Relaxed structures: Cmc21 HfGeTe4(010) on R-3m Th3N4(01-15)

2 cells of HfGeTe4(010) on 2 of Th3N4(01-15), with [100] along [2-1-10]; the film is strained by −2.7% and −3.2% in the plane and +3.4% along its normal. The learned potential PET-MAD placed the film on the substrate, for up to three pairs of terminations. DFT then relaxed up to 6 Å on each side of the interface, with the rest of the substrate held and the rest of the film rigid, and the same atoms of each slab alone.

The strained slab of Cmc21 HfGeTe4(010) alone (12 Ge, 12 Hf and 48 Te atoms), relaxed in r2SCAN+rVV10:
72
Lattice="3.872 0 0 0 21.3577 0 0 0 38.4" pbc="T T F"
Te 0.977 7.6 7.034
Te 0.978 18.279 7.034
Te 0.977 5.193 8.338
Te 0.978 15.871 8.337
Te 2.912 10.275 8.642
Te 2.913 20.954 8.642
Hf 2.913 7.264 9.203
Hf 2.914 17.943 9.202
Te 2.912 2.762 10.439
Ge 0.976 10.649 10.441
Te 2.912 13.441 10.439
Ge 0.976 21.328 10.441
Ge 2.914 5.304 11.206
Te 0.977 8.11 11.23
Ge 2.914 15.983 11.205
Te 0.978 18.789 11.229
Hf 0.975 1.934 12.469
Hf 0.975 12.613 12.469
Te 0.977 4.923 12.994
Te 0.977 15.602 12.994
Te 2.908 10.532 13.285
Te 2.908 21.211 13.285
Te 2.915 2.233 14.666
Te 2.915 12.912 14.666
Te 2.911 7.566 15.356
Te 2.911 18.245 15.356
Te 2.912 5.186 16.736
Te 2.912 15.865 16.736
Te 0.975 10.267 17.036
Te 0.975 20.945 17.036
Hf 0.976 7.286 17.556
Hf 0.976 17.964 17.556
Te 0.976 2.768 18.802
Ge 2.91 10.647 18.828
Te 0.976 13.447 18.802
Ge 2.91 21.326 18.828
Ge 0.977 5.305 19.568
Te 2.912 8.107 19.591
Ge 0.977 15.984 19.568
Te 2.912 18.786 19.591
Hf 2.914 1.947 20.837
Hf 2.914 12.626 20.837
Te 2.913 4.923 21.364
Te 2.913 15.602 21.364
Te 0.972 10.532 21.655
Te 0.972 21.211 21.655
Te 0.979 2.233 23.035
Te 0.979 12.912 23.035
Te 0.975 7.566 23.726
Te 0.975 18.245 23.726
Te 0.976 5.186 25.106
Te 0.976 15.865 25.106
Te 2.911 10.267 25.405
Te 2.911 20.945 25.405
Hf 2.912 7.286 25.926
Hf 2.912 17.964 25.926
Te 2.916 2.784 27.159
Ge 0.974 10.668 27.182
Te 2.916 13.463 27.159
Ge 0.974 21.347 27.182
Ge 2.909 5.331 27.942
Ge 2.909 16.01 27.942
Te 0.975 8.128 27.951
Te 0.975 18.807 27.951
Hf 0.98 1.926 29.186
Hf 0.98 12.605 29.186
Te 0.972 4.948 29.737
Te 0.972 15.627 29.737
Te 2.914 10.52 30.051
Te 2.914 21.198 30.051
Te 2.919 2.267 31.35
Te 2.919 12.946 31.35
